Relaxed point defects in Mg2Al3InTe4Se4 (P2)

Each is one defect in a periodic cell, named by the atoms that it adds and removes. Nearby atoms may have rearranged, and its site needn't be the most stable one. Unless it was free, the lattice is the bulk crystal's, which may come from another functional.

Se in place of one Al atom (Al11In4Mg8Se17Te16, charge +1), relaxed in r2SCAN+rVV10:
56
Lattice="0.1186 0 12.1702 0.0593 11.407 6.0851 -11.7978 0 5.8626" pbc="T T T"
Al -2.915 0.175 2.987
Te -1.312 1.772 4.309
Mg -11.742 0.054 5.865
Mg -5.868 0.048 5.976
In -2.916 3.212 6.032
Mg -0.008 0.06 6.078
Te -4.253 7.563 7.317
Se -7.191 4.601 7.425
Se -1.252 4.596 7.531
Te -10.43 1.761 7.631
Te -4.538 1.763 7.74
Se -1.449 10.156 7.717
Al -2.951 0.141 9.035
Al -8.825 0.172 8.962
Mg -8.781 5.931 8.985
Al -5.757 8.955 8.981
Mg -2.86 5.917 9.093
Al 0.087 8.951 9.13
Te -7.222 1.767 10.279
Te -1.263 1.651 10.378
Se -4.247 10.145 10.428
Se -10.464 4.629 10.483
Se -9.935 10.1 10.525
Se -4.454 4.568 10.629
Te -7.271 7.58 10.619
Te -1.442 7.616 10.786
In -8.836 3.2 12.005
Al -11.728 6.014 11.982
Mg -5.81 0.141 12.056
In -2.78 3.201 12.117
Al -5.807 5.954 12.061
Al 0.109 6.011 12.135
Te -10.18 7.62 13.336
Se -7.163 4.57 13.493
Te -4.34 7.586 13.492
Se -1.152 4.63 13.638
Se -1.692 10.111 13.583
Te -10.359 1.647 13.738
Se -7.372 10.144 13.69
Te -4.4 1.765 13.834
Mg -8.758 5.92 15.027
Al -8.67 0.135 15.073
Mg -2.836 5.938 15.132
Al -5.858 8.953 15.133
Te -7.086 1.753 16.377
Se -10.175 10.159 16.404
Se -4.284 10.147 16.517
Se -10.368 4.595 16.584
Se -4.43 4.604 16.685
Te -7.365 7.569 16.799
Te -1.448 7.668 16.937
In -8.707 3.209 18.082
Al -5.751 5.987 18.141
Te -10.051 7.662 19.351
Se -7.215 10.142 19.765
Se -11.644 9.052 21.077

Se in place of one In atom (Al12In3Mg8Se17Te16, charge +3), relaxed in r2SCAN+rVV10:
56
Lattice="0.1186 0 12.1702 0.0593 11.407 6.0851 -11.7978 0 5.8626" pbc="T T T"
Mg -0.034 0.078 0.09
Te -1.186 1.577 4.217
Mg -5.832 0.075 5.879
In -2.76 3.33 5.878
Se -7.263 4.53 7.216
Te -4.407 7.397 7.381
Te -4.341 1.746 7.548
Se -1.178 4.569 7.506
Se -1.475 10.001 7.713
Te -10.709 1.923 7.906
Al -8.881 0.21 8.989
Mg -8.85 5.922 8.979
Al -5.877 8.865 8.985
Al -2.878 0.168 9.072
Mg -2.876 5.774 9.072
Al -2.874 11.38 9.076
Te -7.212 1.801 10.226
Se -4.275 9.995 10.429
Se -10.457 4.603 10.503
Te -1.422 1.747 10.604
Se -4.578 4.57 10.636
Te -7.415 7.592 10.655
Te -1.347 7.399 10.762
Mg -5.947 0.008 11.95
Mg -11.613 0.013 12.05
In -8.779 3.267 12.004
Al -11.714 6.057 11.951
Al -5.837 6.057 12.057
In -2.996 3.338 12.268
Al 0.096 5.988 12.403
Te -10.136 7.593 13.354
Te -4.303 7.712 13.382
Se -7.098 4.604 13.502
Se -7.434 10.284 13.594
Te -10.342 1.794 13.782
Se -1.292 4.612 13.79
Te -4.57 1.569 13.925
Se -1.343 10.159 13.866
Al -8.664 0.206 15.01
Mg -8.705 5.921 15.029
Al -11.674 8.869 15.02
Al -5.869 9.03 14.992
Mg -2.82 6.198 15.16
Te -6.825 1.916 16.082
Se -10.125 10.102 16.42
Se -4.295 10.157 16.446
Se -4.346 4.61 16.528
Te -7.332 7.645 16.707
Se -10.294 4.531 16.794
Te -1.332 7.712 16.932
Al -5.734 5.986 17.913
Se -8.718 3.194 18.089
Te -10.107 7.645 19.472
Se -7.307 10.092 19.751
Al -11.566 9.034 21.185
Se -9.994 10.285 22.579

Se in place of one In atom (Al12In3Mg8Se17Te16, charge +1), relaxed in r2SCAN+rVV10:
56
Lattice="0.1186 0 12.1702 0.0593 11.407 6.0851 -11.7978 0 5.8626" pbc="T T T"
Al -2.936 0.124 2.985
Te -1.265 1.697 4.266
Mg -5.849 0.082 5.989
In -2.827 3.248 5.977
Te -4.329 7.589 7.374
Se -7.043 4.516 7.498
Se -1.23 4.606 7.531
Te -10.406 1.846 7.626
Te -4.412 1.737 7.687
Se -1.449 10.137 7.712
Al -8.769 0.179 8.966
Mg -8.781 5.9 8.95
Al -5.862 8.922 9.022
Al -2.876 0.126 9.073
Mg -2.877 5.919 9.073
Te -7.171 1.763 10.286
Se -4.308 10.137 10.426
Te -1.338 1.74 10.453
Se -10.429 4.599 10.491
Se -4.525 4.606 10.613
Te -7.391 7.595 10.664
Te -1.426 7.592 10.772
Al -11.724 6.023 11.944
Mg -11.72 0.057 11.963
Mg -5.829 0.058 12.044
In -8.777 3.243 12.003
Al -5.829 6.023 12.062
Mg 0.095 0.085 12.154
In -2.925 3.247 12.165
Al 0.087 5.982 12.179
Te -10.164 7.598 13.34
Te -4.28 7.63 13.432
Se -7.126 4.601 13.515
Se -1.235 4.598 13.643
Te -10.378 1.762 13.722
Se -7.355 10.161 13.668
Se -1.376 10.129 13.816
Te -4.49 1.698 13.88
Al -8.782 0.179 15.043
Al -11.694 8.924 14.982
Mg -8.777 5.901 15.055
Al -5.815 8.924 15.093
Mg -2.818 6.002 15.155
Te -7.139 1.845 16.377
Se -10.147 10.172 16.37
Se -10.513 4.521 16.505
Se -4.26 10.129 16.497
Se -4.401 4.595 16.667
Te -7.315 7.557 16.763
Te -1.358 7.627 16.882
Se -8.712 3.306 18.088
Al -5.72 5.979 18.132
Te -10.119 7.561 19.417
Se -7.288 10.174 19.805
Al -11.621 8.924 21.085
Se -10.08 10.16 22.509

Se in place of one In atom (Al12In3Mg8Se17Te16, charge +2, atomic moments summing to 0.6 μB), relaxed in r2SCAN+rVV10:
56
Lattice="0.1186 0 12.1702 0.0593 11.407 6.0851 -11.7978 0 5.8626" pbc="T T T"
Al -2.938 0.084 2.988
Te -1.247 1.661 4.253
In -2.815 3.269 5.942
Mg -5.844 0.084 5.958
Se -7.121 4.537 7.376
Te -4.363 7.512 7.376
Se -1.215 4.585 7.522
Te -4.402 1.75 7.655
Te -10.492 1.882 7.708
Se -1.465 10.091 7.709
Al -8.798 0.186 8.965
Mg -8.808 5.909 8.962
Al -5.865 8.917 9.014
Al -2.877 0.144 9.071
Mg -2.879 5.854 9.071
Te -7.191 1.776 10.268
Se -4.289 10.088 10.435
Te -1.355 1.75 10.492
Se -10.441 4.592 10.49
Se -4.54 4.584 10.623
Te -7.391 7.589 10.66
Te -1.391 7.51 10.764
Al -11.723 6.026 11.947
Mg -11.698 0.048 11.988
Mg -5.857 0.049 12.016
In -8.777 3.256 12.004
Al -5.829 6.025 12.061
Mg 0.092 0.084 12.183
In -2.94 3.27 12.204
Al 0.094 5.99 12.287
Te -10.161 7.589 13.347
Te -4.281 7.654 13.407
Se -7.112 4.593 13.517
Se -7.382 10.192 13.634
Te -10.363 1.771 13.735
Se -1.246 4.594 13.705
Se -1.37 10.135 13.832
Te -4.509 1.662 13.892
Al -8.753 0.185 15.04
Mg -8.746 5.909 15.045
Al -11.687 8.918 14.991
Al -5.826 8.965 15.05
Mg -2.819 6.066 15.156
Te -7.057 1.882 16.294
Se -10.142 10.156 16.385
Se -4.267 10.137 16.481
Se -10.431 4.536 16.63
Se -4.388 4.593 16.609
Te -7.331 7.606 16.739
Te -1.354 7.653 16.904
Al -5.729 5.99 18.025
Se -8.715 3.233 18.089
Te -10.102 7.607 19.437
Se -7.293 10.154 19.79
Al -11.607 8.965 21.125
Se -10.05 10.19 22.541

Te in place of one Al atom (Al11In4Mg8Se16Te17, charge +3), relaxed in r2SCAN+rVV10:
56
Lattice="0.1186 0 12.1702 0.0593 11.407 6.0851 -11.7978 0 5.8626" pbc="T T T"
Al -2.939 0.132 3.019
Te -1.342 1.715 4.354
Mg -5.824 0.053 5.928
In -2.912 3.256 6.033
Mg 0.005 0.052 6.12
Al 0.026 6.019 6.087
Se -7.214 4.687 7.444
Te -4.302 7.586 7.393
Se -1.228 4.557 7.539
Te -4.478 1.704 7.704
Te -10.742 2.157 7.655
Se -1.458 10.173 7.71
Al -2.875 0.127 9.034
Te -8.805 0.312 8.951
Mg -2.937 5.817 9.015
Mg -8.81 6.09 8.969
Al -5.805 8.951 9.033
Al -0.006 8.846 9.085
Te -1.239 1.745 10.301
Te -6.88 2.151 10.265
Se -10.398 4.676 10.485
Se -4.233 10.092 10.459
Se -4.65 4.417 10.67
Te -1.516 7.521 10.784
Te -7.319 7.668 10.766
In -8.76 3.383 12.044
Mg -5.768 0.092 12.094
Mg 0.067 0.102 12.125
In -2.849 3.029 12.111
Al -5.841 5.974 12.146
Te -10.218 7.622 13.316
Te -4.166 7.51 13.444
Te -10.286 1.71 13.614
Se -1.044 4.415 13.551
Se -7.109 4.607 13.634
Se -7.319 9.953 13.567
Se -1.456 10.088 13.769
Te -4.461 1.741 13.919
Al -8.75 0.148 15.048
Mg -8.747 6.026 15.047
Al -5.694 8.84 15.121
Mg -2.757 5.808 15.219
Al 0.112 8.944 15.201
Te -7.212 1.719 16.474
Se -10.383 4.608 16.461
Se -10.183 9.974 16.486
Se -4.247 10.168 16.502
Se -4.475 4.559 16.693
Te -7.278 7.632 16.77
Te -1.396 7.582 16.839
Al -11.641 5.982 17.95
In -8.731 3.39 18.057
Al -5.726 6.028 18.142
Te -10.163 7.663 19.341
Se -7.252 10.15 19.793
Se -10.124 10.148 22.477

Te in place of one In atom (Al12In3Mg8Se16Te17, charge +3), relaxed in r2SCAN+rVV10:
56
Lattice="0.1186 0 12.1702 0.0593 11.407 6.0851 -11.7978 0 5.8626" pbc="T T T"
Mg -0.059 0.064 0.067
Te -1.231 1.575 4.268
Mg -5.814 0.063 5.905
In -2.785 3.318 5.92
Se -7.202 4.59 7.284
Te -4.37 7.456 7.376
Se -1.186 4.576 7.52
Te -4.374 1.749 7.589
Se -1.474 10.012 7.719
Te -10.731 1.883 7.926
Al -8.873 0.188 9.006
Mg -8.864 5.947 9.003
Al -5.876 8.872 8.988
Al -2.877 0.165 9.071
Mg -2.877 5.809 9.072
Al -2.876 11.397 9.073
Te -7.214 1.792 10.227
Se -4.28 10.012 10.424
Se -10.46 4.594 10.505
Te -1.383 1.75 10.556
Se -4.568 4.576 10.623
Te -7.407 7.601 10.664
Te -1.38 7.452 10.766
Mg -5.926 0.008 11.948
In -8.776 3.259 12.003
Al -11.721 6.049 11.952
Mg -11.63 0.008 12.055
Al -5.829 6.05 12.054
In -2.97 3.319 12.226
Al 0.072 6.021 12.381
Te -10.145 7.603 13.342
Te -4.297 7.701 13.384
Se -7.093 4.597 13.5
Se -7.431 10.272 13.603
Te -10.341 1.789 13.777
Se -1.283 4.608 13.76
Te -4.524 1.569 13.876
Se -1.351 10.147 13.869
Al -8.68 0.188 14.998
Mg -8.688 5.95 15.003
Al -11.676 8.873 15.018
Al -5.862 9.015 14.999
Mg -2.82 6.168 15.156
Te -6.819 1.883 16.077
Se -10.133 10.099 16.428
Se -4.286 10.148 16.444
Se -4.353 4.608 16.556
Se -10.35 4.59 16.723
Te -7.331 7.648 16.718
Te -1.338 7.695 16.926
Al -5.706 6.023 17.936
Te -8.717 3.082 18.088
Te -10.103 7.647 19.462
Se -7.3 10.097 19.747
Al -11.572 9.016 21.178
Se -10.003 10.273 22.573

Te in place of one In atom (Al12In3Mg8Se16Te17, charge +2, atomic moments summing to 0.6 μB), relaxed in r2SCAN+rVV10:
56
Lattice="0.1186 0 12.1702 0.0593 11.407 6.0851 -11.7978 0 5.8626" pbc="T T T"
Al -2.936 0.081 2.986
Te -1.27 1.649 4.288
Mg -5.826 0.053 5.977
In -2.829 3.269 5.968
Te -4.321 7.559 7.373
Se -7.052 4.619 7.464
Se -1.214 4.586 7.532
Te -4.413 1.743 7.669
Se -1.468 10.088 7.713
Te -10.564 1.805 7.772
Al -8.807 0.153 9.001
Mg -8.818 5.954 8.995
Al -5.857 8.91 9.008
Al -2.877 0.139 9.073
Mg -2.878 5.872 9.071
Te -7.198 1.771 10.262
Se -4.288 10.09 10.428
Te -1.342 1.745 10.475
Se -10.44 4.593 10.491
Se -4.54 4.588 10.612
Te -7.379 7.612 10.677
Te -1.431 7.556 10.768
Al -11.732 6.022 11.944
Mg -11.698 0.039 12.004
Mg -5.856 0.039 12
In -8.776 3.251 12.004
Al -5.823 6.024 12.061
Mg 0.071 0.053 12.166
In -2.925 3.271 12.174
Al 0.054 6.028 12.267
Te -10.177 7.606 13.332
Te -4.283 7.65 13.416
Se -7.113 4.595 13.515
Se -7.39 10.185 13.645
Te -10.355 1.769 13.743
Se -1.242 4.596 13.688
Se -1.375 10.129 13.834
Te -4.484 1.648 13.855
Al -8.745 0.153 15.005
Mg -8.735 5.953 15.014
Al -11.696 8.911 14.997
Al -5.825 8.96 15.056
Mg -2.819 6.053 15.158
Te -6.984 1.806 16.229
Se -10.15 10.126 16.412
Se -10.5 4.616 16.544
Se -4.261 10.128 16.481
Se -4.395 4.595 16.625
Te -7.317 7.606 16.747
Te -1.352 7.65 16.896
Al -5.689 6.029 18.047
Te -8.713 3.236 18.088
Te -10.115 7.604 19.429
Se -7.284 10.125 19.763
Al -11.608 8.96 21.12
Se -10.044 10.185 22.531

Mg in place of one Se atom (Al12In4Mg9Se15Te16, charge +2), relaxed in r2SCAN+rVV10:
56
Lattice="0.1186 0 12.1702 0.0593 11.407 6.0851 -11.7978 0 5.8626" pbc="T T T"
Al -2.882 0.159 2.936
Te -1.305 1.554 4.59
Te -1.284 7.265 4.779
Mg -5.868 0.058 6.02
In -2.941 3.177 6.199
Se -7.048 4.716 7.432
Te -4.26 7.626 7.372
Te -10.312 1.787 7.562
Se -1.236 4.471 7.681
Se -1.425 10.148 7.676
Te -4.577 1.717 7.858
Mg -7.8 7.146 7.895
Al -8.773 0.193 9.042
Mg -2.88 5.933 9.106
Al -5.661 9.014 9.149
Al -2.924 0.159 9.181
Mg -11.615 3.617 9.266
Te -1.254 1.796 10.388
Te -7.433 1.942 10.391
Se -4.127 10.204 10.521
Te -7.336 7.655 10.618
Se -4.49 4.62 10.66
Te -1.43 7.617 10.773
In -9.348 3.565 11.817
Mg 0.073 0.132 12.143
Mg -5.937 0.242 12.078
In -2.88 3.176 12.11
Al -11.548 5.671 12.087
Al -5.916 5.972 12.065
Te -10.117 7.516 13.299
Se -7.332 4.515 13.352
Te -4.371 7.604 13.471
Se -1.19 4.692 13.644
Te -10.36 1.631 13.687
Se -7.366 10.164 13.743
Te -4.413 1.783 13.909
Se -1.491 10.025 14.01
Al -11.686 8.871 14.924
Mg -8.687 5.911 15.044
Al -8.756 0.156 15.099
Mg -2.874 6.026 15.161
Al -5.797 9.008 15.165
Al 0.145 8.917 15.398
Se -10.141 10.086 16.325
Te -7.112 1.728 16.413
Se -10.334 4.609 16.602
Se -4.313 10.207 16.64
Se -4.312 4.49 16.659
Te -7.232 7.529 16.801
Al -11.621 6.067 17.987
In -8.568 3.379 18.077
Al -5.559 5.942 18.06
Mg -11.558 11.115 18.241
Te -10.248 7.757 19.404
Se -7.177 10.125 19.885
Se -10.076 10.151 22.597

Mg in place of one Se atom (Al12In4Mg9Se15Te16, charge +4), loosely relaxed in r2SCAN+rVV10:
56
Lattice="0.1186 0 12.1702 0.0593 11.407 6.0851 -11.7978 0 5.8626" pbc="T T T"
Mg -0.184 3.156 2.83
Al -2.957 0.137 2.97
Te -1.439 1.574 4.653
Mg -5.856 0.081 6.059
In -3.03 3.279 6.255
Al -0.036 6.054 6.322
Te -4.238 7.585 7.442
Te -10.134 1.622 7.454
Se -7.046 4.65 7.456
Se -1.197 4.489 7.679
Se -1.482 10.179 7.689
Te -4.604 1.743 7.931
Mg -7.936 6.947 8.141
Al -8.834 0.034 9.14
Al -2.873 0.177 9.137
Al -0.003 8.885 9.085
Mg -2.911 5.858 9.157
Al -5.639 8.908 9.232
Te -1.136 1.774 10.3
Se -4.603 4.556 10.634
Se -4.145 10.181 10.58
Te -7.34 7.621 10.755
Te -1.486 7.588 10.787
Te -7.838 1.645 11.042
In -9.364 4.481 11.806
In -2.898 3.12 11.956
Mg 0.071 0.052 12.108
Al -5.833 5.974 12.161
Te -9.768 1.526 13.128
Te -10.152 7.661 13.326
Se -7.275 4.573 13.475
Se -1.325 4.725 13.499
Te -4.287 7.643 13.472
Se -7.297 10.188 13.843
Te -4.392 1.797 13.861
Se -1.473 10.087 13.886
Al -8.593 0.06 15.104
Mg -8.659 6.041 15.098
Mg -2.911 6.011 15.191
Al -5.72 8.97 15.209
Al 0.128 8.949 15.28
Te -7.047 1.724 16.378
Se -10.198 9.953 16.38
Se -10.315 4.593 16.528
Se -4.166 10.159 16.62
Se -4.381 4.511 16.676
Te -1.328 7.501 16.902
Te -7.212 7.602 16.864
Al -11.618 6.044 17.911
In -8.524 3.411 17.993
Al -5.586 5.976 18.119
Mg -11.62 11.141 18.122
Mg -5.66 11.38 18.303
Te -10.257 7.662 19.399
Se -7.131 9.969 19.926
Se -10.084 10.173 22.478

Mg in place of one Se atom (Al12In4Mg9Se15Te16, charge -2), relaxed in r2SCAN+rVV10:
56
Lattice="0.1186 0 12.1702 0.0593 11.407 6.0851 -11.7978 0 5.8626" pbc="T T T"
Al -2.906 0.131 2.999
Te -1.322 1.699 4.454
Al 0.045 5.48 5.94
Mg -5.897 0.024 5.991
In -2.951 3.234 6.148
Se -7.02 4.625 7.385
Te -4.298 7.651 7.388
Te -10.353 1.64 7.585
Se -1.426 4.575 7.725
Se -1.442 10.135 7.728
Te -4.548 1.676 7.787
Mg -8.86 5.68 8.945
Al -8.726 0.109 9.029
Al -2.848 0.155 9.089
Al -5.866 8.92 9.059
Mg -2.976 5.982 9.172
Mg -11.291 4.049 9.338
Te -7.365 1.73 10.436
Te -1.237 1.769 10.401
Se -4.273 10.132 10.448
Te -7.388 7.518 10.646
Se -4.582 4.628 10.659
Te -1.396 7.599 10.813
In -9.083 4.056 11.628
Mg -5.875 0.102 12.042
Mg -11.564 0.04 12.054
Mg 0.086 0.033 12.125
In -2.888 3.233 12.091
Al -5.849 6.016 12.187
Te -10.293 7.377 13.287
Te -4.224 7.669 13.443
Te -10.21 1.833 13.595
Se -7.03 4.57 13.615
Se -1.193 4.656 13.637
Se -7.351 10.068 13.684
Te -4.392 1.704 13.846
Se -1.355 10.151 13.838
Al -11.678 8.832 14.927
Al -8.793 0.238 15.009
Mg -8.67 5.938 15.02
Al -5.746 8.97 15.112
Mg -2.765 6.086 15.212
Se -10.173 10.08 16.343
Te -7.128 1.721 16.422
Se -4.21 10.164 16.545
Se -10.291 4.641 16.664
Se -4.341 4.618 16.662
Te -7.254 7.631 16.767
Te -1.295 7.619 16.951
Al -5.657 6.038 18.095
Al -11.574 6.081 18.095
In -8.628 3.277 18.156
Te -10.049 7.705 19.448
Se -7.249 10.176 19.837
Al -11.623 8.93 21.137
Se -10.058 10.17 22.504

Mg in place of one Se atom (Al12In4Mg9Se15Te16, charge -4), relaxed in r2SCAN+rVV10:
56
Lattice="0.1186 0 12.1702 0.0593 11.407 6.0851 -11.7978 0 5.8626" pbc="T T T"
Al -2.888 0.223 3.018
Te -1.216 1.728 4.48
Al -0.087 5.754 5.91
In -2.864 3.234 6.152
Se -7.015 4.64 7.308
Te -4.305 7.679 7.389
Te -10.293 1.669 7.649
Te -4.484 1.643 7.732
Se -1.46 4.69 7.733
Se -1.415 10.151 7.814
Al -8.7 0.04 9.011
Mg -8.681 5.814 9.02
Al -2.82 0.112 9.098
Al -5.835 8.986 9.064
Al 0.088 8.814 9.155
Mg -3.157 5.89 9.257
Mg -11.044 4.246 9.639
Se -5.139 4.615 10.241
Te -7.17 1.533 10.382
Te -1.42 1.706 10.521
Se -4.211 10.151 10.454
Te -7.457 7.784 10.674
Te -1.405 7.48 10.862
In -9.178 3.411 11.473
Al -6.054 5.957 11.935
In -2.931 3.87 12.007
Mg -11.544 0.049 12.11
Mg -5.682 0.061 12.126
Mg -5.802 11.403 12.058
Mg 0.037 0.099 12.17
Se -7.362 4.517 13.305
Te -10.32 7.438 13.312
Te -4.321 7.408 13.396
Se -7.353 10.02 13.624
Te -10.227 1.74 13.796
Te -4.247 1.76 13.765
Se -1.367 10.11 13.787
Se -0.796 4.664 13.989
Mg -8.785 5.839 14.963
Al -5.763 8.863 15.019
Al -8.756 0.168 15.129
Mg -2.615 6.047 15.188
Te -7.063 1.722 16.416
Se -10.161 10.074 16.385
Se -4.255 10.074 16.439
Se -4.243 4.632 16.648
Se -10.338 4.631 16.699
Te -7.266 7.517 16.674
Te -1.431 7.822 16.945
In -8.623 3.262 18.124
Al -5.607 6.03 18.054
Al -11.516 6.074 18.243
Te -9.987 7.799 19.463
Se -7.221 10.212 19.835
Al -11.622 8.969 21.136
Se -10.095 10.149 22.599

Mg in place of one Se atom (Al12In4Mg9Se15Te16, charge +1, atomic moments summing to 0.5 μB), relaxed in r2SCAN+rVV10:
56
Lattice="0.1186 0 12.1702 0.0593 11.407 6.0851 -11.7978 0 5.8626" pbc="T T T"
Al -2.862 0.157 2.979
Te -1.272 1.592 4.548
Al -0.036 5.766 5.921
Mg -5.863 0.07 6.044
In -2.922 3.172 6.162
Se -7.067 4.742 7.426
Te -4.304 7.617 7.422
Se -1.265 4.53 7.61
Te -10.304 1.828 7.68
Se -1.423 10.164 7.694
Te -4.574 1.76 7.844
Mg -7.808 7.186 7.898
Al -8.731 0.129 9.037
Al -2.912 0.197 9.143
Mg -2.895 5.883 9.109
Al -5.674 8.981 9.234
Mg -11.475 3.829 9.528
Te -7.277 1.72 10.426
Te -1.238 1.807 10.406
Se -4.122 10.2 10.561
Se -4.482 4.576 10.687
Te -7.354 7.597 10.653
Te -1.432 7.587 10.756
In -9.189 3.504 11.685
Mg -5.848 0.077 12.116
Al -5.9 5.931 12.096
Mg 0.113 0.177 12.2
In -2.849 3.178 12.167
Te -10.237 7.41 13.2
Se -7.276 4.479 13.394
Te -4.343 7.584 13.446
Te -10.291 1.647 13.653
Se -1.156 4.67 13.705
Se -7.366 10.101 13.689
Te -4.407 1.73 13.913
Se -1.487 10.127 13.901
Al -11.687 8.817 14.879
Mg -8.732 5.896 14.975
Al -8.778 0.154 15.112
Al -5.782 8.982 15.123
Mg -2.82 6.075 15.184
Al 0.054 9.012 15.38
Se -10.144 10.028 16.293
Te -7.128 1.72 16.439
Se -4.299 4.521 16.641
Se -10.33 4.621 16.624
Se -4.255 10.16 16.573
Te -7.245 7.524 16.763
Te -1.45 7.645 16.984
Al -5.574 5.946 18.046
Al -11.647 6.048 18.015
In -8.598 3.357 18.113
Mg -11.519 11.193 18.173
Te -10.302 7.7 19.503
Se -7.176 10.076 19.946
Se -10.104 10.158 22.6

Mg in place of one Se atom (Al12In4Mg9Se15Te16, charge +3, atomic moments summing to 0.6 μB), loosely relaxed in r2SCAN+rVV10:
56
Lattice="0.1186 0 12.1702 0.0593 11.407 6.0851 -11.7978 0 5.8626" pbc="T T T"
Mg -0.111 3.213 2.906
Al -2.933 0.152 2.96
Te -1.387 1.559 4.647
Te -1.349 7.341 4.765
Mg -5.854 0.069 6.062
In -3 3.242 6.257
Te -10.183 1.643 7.415
Te -4.25 7.623 7.404
Se -7.06 4.687 7.453
Se -1.242 4.5 7.711
Se -1.472 10.169 7.689
Te -4.61 1.737 7.928
Mg -7.864 7.064 8.027
Al -8.793 0.128 9.094
Mg -2.917 5.924 9.138
Al 0.052 8.898 9.076
Al -2.899 0.158 9.151
Al -5.658 8.961 9.199
Te -1.157 1.759 10.305
Se -4.57 4.587 10.622
Se -4.142 10.191 10.555
Te -7.336 7.636 10.702
Te -7.713 1.803 10.771
Te -1.456 7.616 10.778
In -9.409 4.043 11.91
In -2.883 3.138 11.958
Mg 0.054 0.03 12.093
Al -5.871 5.97 12.122
Mg -5.846 0.132 12.151
Al -11.652 5.852 12.165
Te -10.138 7.623 13.326
Te -10.099 1.557 13.468
Se -7.278 4.554 13.461
Se -1.291 4.721 13.507
Te -4.324 7.617 13.484
Se -7.314 10.172 13.814
Te -4.373 1.811 13.859
Se -1.497 10.026 13.951
Al -8.685 0.096 15.137
Mg -8.658 6.024 15.07
Mg -2.895 6.001 15.185
Al -5.738 8.993 15.207
Al 0.129 8.895 15.333
Se -10.18 10.048 16.346
Te -7.051 1.708 16.388
Se -10.31 4.607 16.537
Se -4.357 4.499 16.683
Se -4.229 10.195 16.653
Te -7.217 7.586 16.853
Al -11.605 6.065 17.918
In -8.515 3.412 17.996
Al -5.576 5.968 18.105
Mg -11.598 11.103 18.2
Te -10.247 7.714 19.38
Se -7.157 10.054 19.919
Se -10.078 10.1 22.544

Mg in place of one Se atom (Al12In4Mg9Se15Te16, charge -1, atomic moments summing to 0.3 μB), relaxed in r2SCAN+rVV10:
56
Lattice="0.1186 0 12.1702 0.0593 11.407 6.0851 -11.7978 0 5.8626" pbc="T T T"
Al -2.912 0.123 2.986
Te -1.347 1.692 4.459
Al -0.07 5.631 5.844
Mg -5.893 0.022 5.997
In -2.973 3.244 6.145
Se -7.043 4.596 7.404
Te -4.31 7.637 7.4
Te -10.341 1.718 7.644
Se -1.387 4.593 7.657
Se -1.43 10.146 7.719
Te -4.539 1.676 7.791
Al -8.722 0.105 9.041
Al -2.838 0.151 9.081
Mg -8.756 5.674 9.052
Al -5.87 8.922 9.055
Mg -2.937 5.969 9.159
Mg -11.419 3.997 9.427
Te -7.267 1.674 10.416
Te -1.219 1.781 10.388
Se -4.276 10.132 10.438
Se -4.528 4.621 10.683
Te -7.374 7.538 10.681
Te -1.383 7.605 10.814
In -8.947 3.878 11.591
Mg -11.568 0.053 12.027
Mg -5.831 0.06 12.071
In -2.861 3.195 12.109
Mg 0.108 0.083 12.152
Al -5.825 6.01 12.185
Te -10.307 7.366 13.235
Te -4.234 7.673 13.45
Te -10.204 1.874 13.551
Se -7.062 4.553 13.574
Se -1.211 4.676 13.657
Se -7.367 10.072 13.679
Se -1.336 10.159 13.817
Te -4.397 1.713 13.859
Al -11.676 8.825 14.912
Al -8.772 0.26 14.98
Mg -8.688 5.938 14.997
Al -5.767 8.968 15.117
Mg -2.793 6.113 15.238
Se -10.171 10.067 16.345
Te -7.115 1.725 16.412
Se -4.206 10.156 16.528
Se -10.308 4.632 16.641
Se -4.37 4.628 16.672
Te -7.282 7.62 16.766
Te -1.385 7.734 16.962
In -8.631 3.277 18.119
Al -5.687 6.04 18.115
Al -11.586 6.063 18.082
Te -10.062 7.571 19.564
Se -7.265 10.159 19.823
Al -11.632 8.954 21.15
Se -10.058 10.221 22.486

Mg in place of one Se atom (Al12In4Mg9Se15Te16, charge -3, atomic moments summing to 0.3 μB), relaxed in r2SCAN+rVV10:
56
Lattice="0.1186 0 12.1702 0.0593 11.407 6.0851 -11.7978 0 5.8626" pbc="T T T"
Al -2.922 0.213 2.986
Te -1.27 1.721 4.475
Mg -5.881 0.008 5.962
Al -0.153 5.779 5.984
In -2.902 3.238 6.168
Se -7.052 4.584 7.307
Te -4.33 7.668 7.398
Te -4.492 1.621 7.736
Te -10.296 1.684 7.669
Se -1.486 4.675 7.763
Se -1.413 10.151 7.82
Al -8.707 0.036 9.017
Mg -8.594 5.817 9.018
Al -2.804 0.098 9.085
Al -5.866 8.978 9.061
Al 0.083 8.812 9.166
Mg -3.17 5.906 9.278
Mg -11.147 4.176 9.767
Se -5.142 4.626 10.269
Te -7.144 1.511 10.377
Se -4.238 10.143 10.442
Te -1.385 1.698 10.483
Te -7.476 7.771 10.709
Te -1.397 7.477 10.878
In -8.957 3.511 11.448
In -2.884 3.853 11.982
Al -6.001 5.987 11.977
Mg -11.587 0.044 12.066
Mg -5.657 0.035 12.127
Mg 0.04 0.11 12.174
Te -10.328 7.443 13.308
Se -7.279 4.539 13.373
Te -4.285 7.45 13.406
Te -10.222 1.824 13.631
Se -7.357 10.023 13.63
Te -4.245 1.771 13.738
Se -1.343 10.087 13.781
Se -0.784 4.648 14.026
Al -8.759 0.232 15.017
Mg -8.789 5.853 14.974
Al -5.765 8.866 15.03
Mg -2.624 6.045 15.207
Te -7.065 1.732 16.367
Se -10.161 10.062 16.395
Se -4.241 10.07 16.435
Se -10.357 4.613 16.679
Se -4.273 4.64 16.672
Te -7.284 7.529 16.684
Te -1.426 7.825 16.962
In -8.645 3.221 18.071
Al -5.648 6.03 18.075
Al -11.53 6.035 18.241
Te -9.975 7.699 19.518
Se -7.234 10.197 19.803
Al -11.606 8.96 21.145
Se -10.083 10.237 22.525
